Relaxed structures from a DFT study of Zr on Mo's site in free-standing monolayer 2H-MoS2

They can include metastable forms and reference structures, such as a clean host or a free molecule. Learned potentials proposed many of the starting structures, and made any amorphous part.

A slab (Mo35S72Zr), relaxed in HSE06:
108
Lattice="18.902 0 0 -9.451 16.3696 0 0 0 19" pbc="T T F"
S -0.005 1.964 7.928
S 6.248 12.684 7.949
S -7.752 15.383 7.928
S 4.658 15.439 7.948
S 7.754 15.39 7.94
S 3.162 1.825 7.963
S 6.311 1.822 7.961
S 9.45 1.821 7.96
S 12.593 1.823 7.958
S 15.754 1.82 7.972
S 7.879 4.549 7.96
S 11.023 4.549 7.96
S -1.587 4.616 7.951
S 1.593 4.596 7.957
S 4.733 4.555 7.961
S 14.17 4.554 7.958
S -3.153 7.294 7.956
S 0.003 7.3 7.955
S 3.153 7.29 7.955
S 6.302 7.274 7.96
S 9.451 7.272 7.96
S 12.6 7.275 7.96
S -4.711 9.992 7.956
S -1.57 10.007 7.957
S 1.57 10.005 7.957
S 4.711 9.989 7.956
S 7.874 9.995 7.959
S 11.028 9.994 7.958
S -6.247 12.687 7.952
S -3.128 12.722 7.955
S -0.001 12.727 7.956
S 3.124 12.717 7.954
S 9.453 12.734 7.973
S -4.674 15.451 7.957
S -1.561 15.455 7.955
S 1.556 15.455 7.956
Zr 0.023 0.013 9.498
Mo 9.449 -0.001 9.508
Mo 4.734 2.733 9.507
Mo 7.881 2.732 9.509
Mo 11.023 2.731 9.508
Mo 14.172 2.733 9.504
Mo -1.584 2.824 9.501
Mo 1.603 2.785 9.503
Mo -3.164 5.485 9.506
Mo 0.002 5.494 9.505
Mo 3.163 5.485 9.508
Mo 6.306 5.459 9.509
Mo 9.451 5.457 9.509
Mo 12.598 5.459 9.508
Mo -4.725 8.185 9.508
Mo -1.574 8.197 9.508
Mo 1.577 8.196 9.509
Mo 4.724 8.184 9.509
Mo 7.876 8.181 9.508
Mo 11.026 8.181 9.508
Mo -6.283 10.887 9.507
Mo -3.139 10.908 9.508
Mo 0 10.913 9.509
Mo 3.14 10.905 9.508
Mo 6.282 10.886 9.506
Mo 9.452 10.907 9.505
Mo -7.798 13.586 9.501
Mo -4.692 13.624 9.506
Mo -1.565 13.638 9.508
Mo 1.563 13.636 9.508
Mo 4.689 13.62 9.504
Mo 7.799 13.581 9.501
Mo 6.21 16.333 9.5
Mo -6.237 16.365 9.503
Mo -3.119 16.366 9.507
Mo 3.118 16.367 9.506
S 3.159 1.824 11.045
S 15.757 1.818 11.03
S 9.453 12.737 11.031
S 6.309 1.821 11.055
S 9.451 1.821 11.057
S 12.596 1.822 11.053
S -0.006 1.96 11.072
S 7.879 4.549 11.058
S 11.024 4.548 11.057
S -1.587 4.612 11.057
S 1.592 4.593 11.053
S 4.732 4.554 11.055
S 14.171 4.552 11.054
S -3.153 7.292 11.059
S 0.002 7.297 11.06
S 3.153 7.289 11.061
S 6.303 7.274 11.057
S 9.451 7.273 11.057
S 12.6 7.275 11.057
S -4.713 9.993 11.059
S -1.571 10.006 11.061
S 1.571 10.005 11.061
S 4.713 9.991 11.06
S 7.875 9.997 11.054
S 11.027 9.997 11.055
S -6.25 12.69 11.057
S -3.13 12.723 11.06
S -0.001 12.728 11.06
S 3.128 12.719 11.059
S 6.251 12.687 11.059
S -7.757 15.385 11.072
S 4.662 15.44 11.058
S 7.757 15.392 11.06
S -4.677 15.452 11.053
S -1.562 15.456 11.061
S 1.558 15.456 11.059

A slab (Mo35S72Zr, net moment 2 μB), relaxed in HSE06:
108
Lattice="18.902 0 0 -9.451 16.3696 0 0 0 19" pbc="T T F"
S -0.009 1.953 7.919
S -1.585 4.61 7.943
S -3.152 7.29 7.949
S 0.003 7.295 7.947
S 3.153 7.287 7.947
S -4.713 9.994 7.949
S -1.57 10.006 7.948
S 1.571 10.004 7.948
S 4.714 9.99 7.948
S -6.25 12.691 7.943
S -3.131 12.724 7.948
S -0.001 12.727 7.948
S 3.129 12.719 7.948
S 6.251 12.688 7.939
S -7.763 15.385 7.919
S 4.663 15.439 7.939
S 7.76 15.392 7.931
S -1.563 15.456 7.947
S 1.558 15.456 7.948
S 3.163 1.826 7.956
S 6.311 1.82 7.953
S 9.451 1.821 7.951
S 12.595 1.822 7.952
S 15.756 1.815 7.973
S 7.879 4.549 7.951
S 11.024 4.548 7.952
S 1.592 4.585 7.952
S 4.732 4.554 7.953
S 14.171 4.553 7.95
S 6.302 7.273 7.951
S 9.451 7.273 7.952
S 12.601 7.275 7.951
S 7.876 9.996 7.952
S 11.028 9.996 7.95
S 9.451 12.737 7.973
S -4.684 15.455 7.952
Zr 0.021 0.011 9.5
Mo 3.206 0.004 9.5
Mo 9.449 -0.001 9.499
Mo 4.735 2.734 9.5
Mo 7.881 2.732 9.5
Mo 11.023 2.729 9.499
Mo 14.172 2.734 9.499
Mo -1.578 2.824 9.5
Mo 1.606 2.773 9.5
Mo -3.162 5.48 9.499
Mo 0.001 5.49 9.5
Mo 3.161 5.482 9.5
Mo 6.307 5.458 9.5
Mo 9.452 5.456 9.5
Mo 12.599 5.459 9.499
Mo -4.725 8.185 9.499
Mo -1.573 8.196 9.5
Mo 1.577 8.194 9.5
Mo 4.724 8.183 9.5
Mo 7.875 8.181 9.5
Mo 11.027 8.181 9.5
Mo -6.286 10.89 9.5
Mo -3.139 10.908 9.499
Mo 0 10.913 9.499
Mo 3.141 10.905 9.499
Mo 6.284 10.89 9.499
Mo 9.454 10.905 9.5
Mo -7.792 13.589 9.5
Mo -4.696 13.625 9.5
Mo -1.566 13.638 9.5
Mo 1.564 13.636 9.499
Mo 4.695 13.623 9.499
Mo 7.793 13.576 9.5
Mo 6.204 16.331 9.499
Mo -3.122 16.366 9.5
Mo 3.123 16.365 9.499
S 3.163 1.826 11.044
S 6.311 1.82 11.047
S 9.451 1.821 11.048
S 12.596 1.822 11.046
S 15.756 1.815 11.026
S 7.879 4.549 11.049
S 11.024 4.548 11.047
S 1.591 4.585 11.047
S 4.732 4.554 11.047
S 14.171 4.552 11.049
S 6.302 7.274 11.048
S 9.451 7.273 11.047
S 12.601 7.274 11.048
S 7.876 9.996 11.047
S 11.028 9.996 11.049
S 9.45 12.737 11.026
S -4.684 15.455 11.048
S -0.009 1.954 11.081
S -1.585 4.61 11.056
S -3.152 7.29 11.05
S 0.003 7.296 11.052
S 3.153 7.287 11.052
S -4.713 9.994 11.05
S -1.57 10.006 11.051
S 1.571 10.004 11.051
S 4.714 9.99 11.051
S -6.25 12.691 11.057
S -3.131 12.724 11.052
S -0.001 12.728 11.051
S 3.129 12.719 11.05
S 6.251 12.688 11.06
S -7.763 15.384 11.081
S 4.663 15.439 11.059
S 7.759 15.392 11.068
S -1.563 15.456 11.052
S 1.558 15.456 11.051

A slab (Mo35S72Zr), relaxed in HSE06:
108
Lattice="18.902 0 0 -9.451 16.3696 0 0 0 19" pbc="T T F"
S -0.005 1.962 7.928
S -1.587 4.614 7.947
S -3.153 7.292 7.949
S 0.003 7.299 7.948
S 3.154 7.289 7.948
S -4.712 9.992 7.949
S -1.57 10.006 7.948
S 1.571 10.005 7.949
S 4.712 9.99 7.949
S -6.248 12.688 7.947
S -3.129 12.722 7.948
S -0.001 12.727 7.949
S 3.126 12.718 7.948
S 6.249 12.685 7.945
S -7.755 15.384 7.928
S 4.66 15.439 7.945
S 7.756 15.39 7.941
S -1.561 15.456 7.948
S 1.557 15.456 7.949
S 3.161 1.825 7.959
S 6.311 1.821 7.954
S 9.451 1.821 7.953
S 12.594 1.822 7.953
S 15.756 1.819 7.972
S 7.879 4.549 7.952
S 11.024 4.548 7.953
S 1.593 4.593 7.953
S 4.733 4.554 7.954
S 14.17 4.552 7.952
S 6.303 7.274 7.952
S 9.451 7.273 7.953
S 12.6 7.274 7.952
S 7.875 9.996 7.953
S 11.028 9.996 7.952
S 9.453 12.736 7.972
S -4.676 15.452 7.953
Zr 0.023 0.012 9.499
Mo 9.449 -0.001 9.501
Mo 4.734 2.733 9.501
Mo 7.881 2.732 9.501
Mo 11.023 2.73 9.501
Mo 14.172 2.732 9.501
Mo -1.583 2.824 9.5
Mo 1.604 2.783 9.501
Mo -3.164 5.484 9.501
Mo 0.002 5.494 9.5
Mo 3.163 5.485 9.501
Mo 6.307 5.459 9.501
Mo 9.451 5.456 9.501
Mo 12.598 5.459 9.501
Mo -4.725 8.185 9.501
Mo -1.574 8.197 9.5
Mo 1.577 8.196 9.501
Mo 4.724 8.183 9.501
Mo 7.876 8.181 9.501
Mo 11.027 8.181 9.501
Mo -6.284 10.887 9.501
Mo -3.139 10.908 9.5
Mo 0 10.913 9.5
Mo 3.14 10.905 9.501
Mo 6.283 10.887 9.501
Mo 9.452 10.907 9.501
Mo -7.796 13.586 9.5
Mo -4.692 13.624 9.501
Mo -1.565 13.638 9.501
Mo 1.563 13.636 9.501
Mo 4.689 13.62 9.501
Mo 7.798 13.581 9.5
Mo 6.21 16.333 9.5
Mo -6.238 16.367 9.501
Mo -3.12 16.366 9.501
Mo 3.119 16.367 9.501
S 3.161 1.825 11.043
S 6.311 1.821 11.048
S 9.451 1.821 11.05
S 12.595 1.822 11.048
S 15.756 1.819 11.029
S 11.024 4.548 11.049
S 1.592 4.593 11.049
S 4.732 4.554 11.048
S 14.171 4.552 11.049
S 6.303 7.274 11.049
S 9.451 7.273 11.049
S 12.6 7.274 11.05
S 7.875 9.996 11.048
S 11.028 9.996 11.049
S 9.453 12.736 11.029
S -4.677 15.452 11.049
S -0.006 1.96 11.072
S 7.879 4.549 11.05
S -1.587 4.614 11.054
S -3.153 7.292 11.052
S 0.003 7.298 11.053
S 3.153 7.289 11.054
S -4.712 9.992 11.052
S -1.57 10.006 11.052
S 1.571 10.005 11.052
S 4.712 9.99 11.052
S -6.249 12.688 11.054
S -3.129 12.722 11.053
S -0.001 12.727 11.052
S 3.126 12.718 11.053
S 6.25 12.686 11.056
S -7.756 15.384 11.072
S 4.66 15.439 11.056
S 7.757 15.391 11.06
S -1.561 15.456 11.054
S 1.557 15.455 11.053

A slab (Mo35S72Zr, charge +2), relaxed in HSE06:
108
Lattice="18.902 0 0 -9.451 16.3696 0 0 0 19" pbc="T T F"
S 9.456 1.823 7.948
S 12.588 1.82 7.95
S 0.015 1.973 7.941
S 1.589 4.631 7.941
S 4.738 4.553 7.949
S 11.021 4.55 7.948
S -3.157 7.294 7.944
S 0 7.305 7.945
S 3.156 7.291 7.948
S 6.303 7.274 7.947
S 9.454 7.27 7.95
S 12.598 7.268 7.948
S -4.709 9.985 7.946
S -1.57 10.002 7.946
S 1.569 10.007 7.945
S 4.715 9.99 7.948
S 7.875 9.988 7.948
S -6.237 12.67 7.939
S -3.123 12.716 7.947
S 0.004 12.727 7.946
S 3.125 12.717 7.944
S 6.24 12.68 7.945
S -4.638 15.432 7.937
S 7.751 15.373 7.941
S -1.553 15.455 7.947
S 1.557 15.456 7.944
S 3.143 1.804 7.973
S 6.308 1.828 7.952
S 15.736 1.83 7.955
S 7.88 4.546 7.95
S -1.597 4.601 7.955
S 14.168 4.556 7.951
S 11.022 9.992 7.953
S 9.462 12.738 7.97
S -7.737 15.382 7.954
S 4.669 15.452 7.956
Mo 6.336 0.001 9.5
Mo 9.452 0.003 9.5
Zr 18.885 0.013 9.5
Mo 4.721 2.731 9.5
Mo 7.884 2.727 9.5
Mo 11.023 2.735 9.5
Mo 14.164 2.733 9.5
Mo -1.604 2.784 9.5
Mo 1.584 2.851 9.5
Mo -3.167 5.492 9.5
Mo -0.001 5.5 9.5
Mo 3.171 5.478 9.5
Mo 6.307 5.462 9.5
Mo 9.45 5.456 9.5
Mo 12.593 5.455 9.5
Mo -1.577 8.194 9.5
Mo 1.576 8.201 9.5
Mo 4.728 8.183 9.5
Mo 7.875 8.176 9.5
Mo 11.03 8.177 9.5
Mo 14.174 8.182 9.5
Mo -6.282 10.879 9.5
Mo -3.137 10.902 9.5
Mo -0.001 10.913 9.5
Mo 3.138 10.905 9.5
Mo 6.293 10.882 9.5
Mo 9.444 10.912 9.5
Mo -7.777 13.562 9.5
Mo -4.691 13.621 9.5
Mo -1.558 13.634 9.5
Mo 1.567 13.638 9.5
Mo 4.686 13.62 9.5
Mo 7.785 13.579 9.5
Mo -6.176 16.315 9.5
Mo 3.112 16.367 9.5
Mo 6.244 16.364 9.5
S 3.143 1.804 11.027
S 6.308 1.828 11.048
S 15.736 1.83 11.045
S -1.597 4.6 11.045
S 14.168 4.556 11.049
S 11.022 9.992 11.048
S 9.462 12.739 11.03
S -7.737 15.382 11.046
S 4.67 15.452 11.044
S 9.456 1.823 11.053
S 12.588 1.82 11.051
S 0.015 1.973 11.059
S 7.88 4.546 11.05
S 1.589 4.63 11.059
S 4.738 4.553 11.052
S 11.021 4.55 11.053
S -3.157 7.294 11.057
S 0 7.304 11.055
S 3.156 7.291 11.052
S 6.303 7.274 11.054
S 9.454 7.271 11.051
S 12.598 7.268 11.053
S -4.709 9.985 11.054
S -1.57 10.002 11.055
S 1.569 10.007 11.056
S 4.715 9.99 11.052
S 7.875 9.988 11.053
S -6.237 12.67 11.061
S -3.124 12.716 11.053
S 0.004 12.727 11.055
S 3.125 12.717 11.056
S 6.241 12.68 11.055
S -4.639 15.432 11.063
S 7.751 15.373 11.058
S -1.553 15.455 11.054
S 1.557 15.456 11.056

A slab (Mo35S72Zr, charge -1, net moment 1 μB), relaxed in r2SCAN+rVV10:
108
Lattice="19.0338 0 0 -9.5169 16.4837 0 0 0 19" pbc="T T F"
S 6.351 1.83 7.946
S 9.519 1.831 7.945
S 12.686 1.831 7.946
S 0.001 1.959 7.92
S -1.596 4.629 7.943
S 1.6 4.628 7.943
S 4.763 4.582 7.946
S 7.934 4.578 7.945
S 11.104 4.578 7.946
S 14.275 4.582 7.946
S -3.172 7.34 7.941
S 0.002 7.347 7.94
S 3.176 7.34 7.941
S 6.347 7.325 7.945
S 9.519 7.324 7.945
S 12.691 7.325 7.945
S -4.744 10.063 7.941
S -1.58 10.075 7.941
S 1.584 10.075 7.941
S 4.748 10.063 7.941
S 7.93 10.068 7.946
S 11.107 10.068 7.946
S -6.305 12.784 7.943
S -3.151 12.808 7.941
S 0.002 12.814 7.941
S 3.155 12.808 7.941
S 6.309 12.784 7.943
S -7.817 15.502 7.918
S 7.82 15.503 7.92
S -4.707 15.552 7.943
S -1.57 15.56 7.941
S 1.574 15.56 7.941
S 4.71 15.551 7.943
S 3.174 1.829 7.957
S 15.865 1.829 7.958
S 9.519 12.82 7.957
Mo 4.763 2.748 9.501
Mo 7.935 2.747 9.501
Mo 11.103 2.747 9.501
Mo 14.275 2.748 9.501
Mo -1.597 2.814 9.5
Mo 1.602 2.811 9.5
Mo -3.18 5.521 9.501
Mo 0.002 5.53 9.501
Mo 3.183 5.521 9.501
Mo 6.348 5.495 9.501
Mo 9.519 5.494 9.501
Mo 12.689 5.495 9.501
Mo -4.754 8.242 9.501
Mo 4.757 8.242 9.501
Mo 7.932 8.238 9.501
Mo 11.105 8.238 9.501
Mo -1.584 8.252 9.501
Mo 1.588 8.253 9.501
Mo -6.323 10.966 9.501
Mo -3.16 10.982 9.501
Mo 0.002 10.988 9.501
Mo 3.164 10.982 9.501
Mo 6.327 10.966 9.501
Mo 9.519 10.984 9.501
Mo -7.88 13.689 9.5
Mo -4.725 13.717 9.501
Mo -1.574 13.729 9.501
Mo 1.578 13.729 9.501
Mo 4.729 13.717 9.501
Mo 7.884 13.69 9.5
Zr -9.512 16.481 9.5
Mo -6.278 16.463 9.5
Mo -3.142 16.476 9.501
Mo 0.002 16.479 9.501
Mo 3.146 16.477 9.501
Mo 6.281 16.46 9.501
S 3.174 1.829 11.044
S 15.865 1.829 11.043
S 9.519 12.82 11.044
S 6.351 1.83 11.055
S 9.519 1.831 11.056
S 12.687 1.831 11.055
S 0.001 1.959 11.08
S -1.596 4.629 11.058
S 1.6 4.628 11.058
S 4.763 4.582 11.055
S 7.934 4.578 11.056
S 11.104 4.578 11.056
S 14.275 4.581 11.055
S -3.172 7.34 11.06
S 0.002 7.347 11.061
S 3.176 7.34 11.06
S 6.347 7.325 11.056
S 9.519 7.324 11.056
S 12.691 7.325 11.056
S -4.744 10.063 11.06
S -1.58 10.075 11.06
S 1.584 10.075 11.06
S 4.748 10.063 11.061
S 7.93 10.068 11.055
S 11.107 10.068 11.055
S -6.305 12.784 11.058
S -3.151 12.808 11.061
S 0.002 12.814 11.06
S 3.155 12.808 11.061
S 6.309 12.784 11.058
S -7.817 15.502 11.082
S 7.821 15.503 11.08
S -4.707 15.552 11.058
S -1.57 15.56 11.06
S 1.574 15.56 11.06
S 4.71 15.551 11.058

A slab (Mo35S72Zr, charge -1, net moment 1 μB), relaxed in HSE06:
108
Lattice="18.902 0 0 -9.451 16.3696 0 0 0 19" pbc="T T F"
S -0.003 1.95 7.928
S -1.585 4.608 7.947
S -3.152 7.292 7.95
S 0.002 7.298 7.948
S 3.152 7.29 7.949
S -4.714 9.997 7.949
S -1.571 10.007 7.949
S 1.571 10.006 7.949
S 4.714 9.995 7.949
S -3.135 12.723 7.949
S -0.001 12.727 7.949
S 3.132 12.719 7.948
S -7.762 15.394 7.909
S 4.668 15.438 7.947
S 7.76 15.397 7.928
S -1.564 15.454 7.949
S 1.559 15.453 7.95
S 3.156 1.819 7.963
S 6.307 1.819 7.954
S 9.451 1.819 7.953
S 12.598 1.819 7.953
S 15.761 1.813 7.973
S 7.877 4.548 7.953
S 11.026 4.547 7.954
S 14.175 4.55 7.953
S 1.589 4.591 7.951
S 4.729 4.553 7.954
S 6.301 7.275 7.953
S 9.451 7.273 7.953
S 12.601 7.275 7.953
S 7.872 9.998 7.954
S 11.029 9.998 7.954
S -6.269 12.7 7.951
S 6.269 12.698 7.951
S 9.454 12.727 7.963
S -4.683 15.449 7.951
Mo 4.732 2.732 9.5
Mo 7.88 2.73 9.5
Mo 11.025 2.728 9.5
Mo 14.175 2.729 9.5
Mo -1.579 2.815 9.5
Mo 1.597 2.785 9.5
Mo -3.16 5.484 9.5
Mo 0.002 5.494 9.5
Mo 3.159 5.484 9.5
Mo 6.304 5.458 9.5
Mo 9.451 5.456 9.5
Mo 12.601 5.457 9.5
Mo -4.724 8.188 9.5
Mo -1.574 8.197 9.5
Mo 1.576 8.196 9.5
Mo 4.723 8.186 9.5
Mo 7.876 8.181 9.5
Mo 11.027 8.18 9.5
Mo -6.282 10.893 9.5
Mo -3.141 10.908 9.5
Mo 0 10.913 9.5
Mo 3.141 10.906 9.5
Mo 6.281 10.892 9.5
Mo 9.451 10.906 9.5
Mo -7.837 13.591 9.5
Mo -4.699 13.626 9.5
Mo -1.567 13.636 9.5
Mo 1.565 13.634 9.5
Mo 4.694 13.621 9.5
Mo 7.838 13.594 9.5
Mo 6.223 16.329 9.5
Zr -9.42 16.352 9.5
Mo -6.238 16.361 9.5
Mo -3.124 16.363 9.5
Mo -0.002 16.367 9.5
Mo 3.122 16.364 9.5
S 3.156 1.819 11.038
S 6.307 1.819 11.046
S 9.451 1.819 11.048
S 12.598 1.819 11.047
S 15.761 1.813 11.028
S 7.877 4.548 11.048
S 11.026 4.547 11.047
S 14.175 4.55 11.047
S 1.589 4.591 11.05
S 4.729 4.553 11.047
S 6.301 7.275 11.047
S 9.451 7.274 11.048
S 12.601 7.275 11.048
S 7.873 9.998 11.047
S 11.029 9.998 11.046
S -6.27 12.7 11.049
S 6.27 12.698 11.05
S 9.454 12.727 11.038
S -4.683 15.449 11.049
S -0.003 1.95 11.072
S -1.584 4.608 11.053
S -3.152 7.292 11.051
S 0.002 7.298 11.052
S 3.152 7.29 11.052
S -4.714 9.997 11.052
S -1.571 10.007 11.052
S 1.571 10.006 11.052
S 4.714 9.995 11.052
S -3.135 12.723 11.051
S -0.001 12.727 11.052
S 3.132 12.719 11.052
S -7.762 15.395 11.091
S 4.668 15.438 11.053
S 7.76 15.397 11.072
S -1.564 15.454 11.052
S 1.56 15.453 11.051

A slab (Mo35S72Zr, charge -2), relaxed in r2SCAN+rVV10:
108
Lattice="19.0338 0 0 -9.5169 16.4837 0 0 0 19" pbc="T T F"
S 6.346 1.828 7.949
S 9.516 1.829 7.946
S 12.687 1.828 7.946
S 0.001 1.94 7.9
S -1.592 4.614 7.942
S 1.594 4.613 7.943
S 4.757 4.58 7.949
S 7.93 4.577 7.948
S 11.103 4.578 7.947
S 14.277 4.581 7.946
S -3.171 7.337 7.942
S 0 7.341 7.942
S 3.171 7.337 7.943
S 6.343 7.326 7.947
S 9.517 7.326 7.947
S 12.691 7.326 7.946
S -4.747 10.068 7.942
S -1.582 10.075 7.942
S 1.582 10.074 7.942
S 4.747 10.067 7.942
S 7.928 10.072 7.947
S 11.107 10.072 7.947
S -6.317 12.796 7.943
S -3.158 12.811 7.942
S 0 12.814 7.941
S 3.158 12.811 7.94
S 6.318 12.796 7.94
S -7.834 15.512 7.9
S 7.837 15.512 7.898
S -4.724 15.555 7.943
S -1.577 15.56 7.942
S 1.576 15.56 7.941
S 4.725 15.555 7.939
S 3.17 1.829 7.959
S 15.865 1.829 7.956
S 9.517 12.822 7.956
Zr 0.001 -0.001 9.5
Mo 4.761 2.747 9.503
Mo 7.932 2.745 9.502
Mo 11.102 2.745 9.5
Mo 14.274 2.747 9.499
Mo -1.6 2.798 9.5
Mo 1.6 2.798 9.502
Mo -3.174 5.516 9.5
Mo 0 5.522 9.501
Mo 3.175 5.516 9.502
Mo 6.344 5.495 9.502
Mo 9.517 5.494 9.501
Mo 12.69 5.495 9.5
Mo -4.753 8.244 9.501
Mo 4.754 8.244 9.501
Mo 7.929 8.24 9.501
Mo 11.105 8.24 9.501
Mo -1.584 8.251 9.501
Mo 1.585 8.251 9.501
Mo -6.325 10.975 9.501
Mo -3.162 10.984 9.501
Mo 0 10.988 9.5
Mo 3.163 10.984 9.5
Mo 6.326 10.975 9.5
Mo 9.517 10.986 9.5
Mo -7.893 13.697 9.501
Mo -4.734 13.721 9.502
Mo -1.577 13.729 9.501
Mo 1.578 13.729 9.499
Mo 4.734 13.721 9.498
Mo 7.893 13.697 9.499
Mo -6.291 16.468 9.502
Mo -3.151 16.473 9.502
Mo 0 16.477 9.5
Mo 3.152 16.473 9.498
Mo 6.293 16.468 9.498
S 3.17 1.829 11.046
S 15.864 1.828 11.042
S 9.516 12.823 11.044
S 6.347 1.827 11.056
S 9.518 1.828 11.055
S 12.688 1.827 11.053
S -0.001 1.94 11.101
S -1.593 4.613 11.059
S 1.593 4.613 11.061
S 4.757 4.581 11.056
S 7.931 4.577 11.056
S 11.104 4.577 11.054
S 14.277 4.58 11.053
S -3.171 7.337 11.059
S 0 7.342 11.06
S 3.171 7.338 11.06
S 6.343 7.327 11.056
S 9.517 7.326 11.055
S 12.691 7.326 11.055
S -4.747 10.067 11.06
S -1.581 10.075 11.06
S 1.582 10.075 11.059
S 4.747 10.068 11.059
S 7.927 10.073 11.054
S 11.106 10.072 11.054
S -6.318 12.796 11.06
S -3.158 12.811 11.06
S 0.001 12.815 11.059
S 3.159 12.812 11.058
S 6.317 12.797 11.058
S -7.836 15.512 11.102
S 7.836 15.512 11.1
S -4.724 15.555 11.061
S -1.575 15.559 11.059
S 1.577 15.559 11.058
S 4.725 15.555 11.057

A slab (Mo35S72Zr, charge -2), relaxed in HSE06:
108
Lattice="18.902 0 0 -9.451 16.3696 0 0 0 19" pbc="T T F"
S 0 1.932 7.906
S -1.582 4.583 7.95
S 0 7.291 7.95
S -1.571 10.006 7.95
S 1.571 10.006 7.95
S 4.714 9.998 7.95
S 0 12.727 7.949
S 3.136 12.724 7.949
S 6.274 12.708 7.949
S -7.777 15.403 7.906
S 4.691 15.449 7.948
S 7.779 15.404 7.905
S 1.565 15.453 7.949
S 3.149 1.817 7.967
S 6.303 1.816 7.956
S 9.451 1.817 7.954
S 12.598 1.817 7.954
S 15.753 1.818 7.965
S 7.875 4.547 7.955
S 11.026 4.547 7.954
S 1.583 4.582 7.95
S 4.725 4.55 7.956
S 14.177 4.551 7.955
S -3.149 7.288 7.95
S 3.149 7.287 7.951
S 6.299 7.276 7.955
S 9.451 7.276 7.955
S 12.603 7.277 7.954
S -4.714 9.999 7.95
S 7.873 10.002 7.955
S 11.03 10.003 7.955
S -6.274 12.708 7.95
S -3.137 12.724 7.95
S 9.451 12.734 7.966
S -4.691 15.449 7.95
S -1.566 15.453 7.95
Zr 0.001 0 9.5
Mo 4.729 2.73 9.501
Mo 7.878 2.727 9.501
Mo 11.024 2.727 9.5
Mo 14.173 2.73 9.499
Mo -1.592 2.781 9.5
Mo 1.591 2.781 9.501
Mo -3.153 5.48 9.5
Mo 0 5.484 9.501
Mo 3.153 5.479 9.501
Mo 6.301 5.458 9.501
Mo 9.451 5.457 9.5
Mo 12.601 5.459 9.5
Mo -4.721 8.188 9.5
Mo -1.574 8.195 9.5
Mo 1.574 8.195 9.5
Mo 4.721 8.187 9.501
Mo 7.874 8.184 9.5
Mo 11.028 8.184 9.5
Mo -6.282 10.899 9.501
Mo -3.14 10.909 9.5
Mo 0 10.913 9.5
Mo 3.141 10.909 9.5
Mo 6.282 10.899 9.5
Mo 9.451 10.909 9.5
Mo -7.838 13.601 9.501
Mo -4.701 13.627 9.501
Mo -1.567 13.635 9.5
Mo 1.567 13.635 9.499
Mo 4.701 13.627 9.499
Mo 7.838 13.601 9.499
Mo -6.246 16.357 9.501
Mo -3.129 16.36 9.501
Mo 0 16.364 9.5
Mo 3.129 16.36 9.499
Mo 6.247 16.357 9.499
S 3.148 1.818 11.035
S 6.304 1.816 11.046
S 9.452 1.817 11.046
S 12.599 1.816 11.044
S 15.753 1.817 11.033
S 7.876 4.547 11.046
S 11.027 4.547 11.046
S 4.725 4.551 11.046
S 14.177 4.55 11.045
S 6.299 7.276 11.047
S 9.451 7.276 11.046
S 12.603 7.276 11.046
S 7.872 10.003 11.045
S 11.03 10.003 11.046
S 3.137 12.724 11.05
S 6.274 12.708 11.05
S 9.45 12.734 11.035
S 4.692 15.449 11.049
S 1.566 15.453 11.049
S -0.001 1.931 11.095
S -1.583 4.582 11.051
S 1.582 4.582 11.051
S -3.149 7.287 11.05
S 0 7.291 11.051
S 3.149 7.287 11.051
S -4.714 9.999 11.051
S -1.571 10.006 11.051
S 1.571 10.006 11.051
S 4.714 9.999 11.05
S -6.274 12.708 11.051
S -3.136 12.724 11.051
S 0.001 12.727 11.05
S -7.778 15.404 11.095
S -4.691 15.448 11.052
S 7.778 15.404 11.093
S -1.565 15.453 11.051
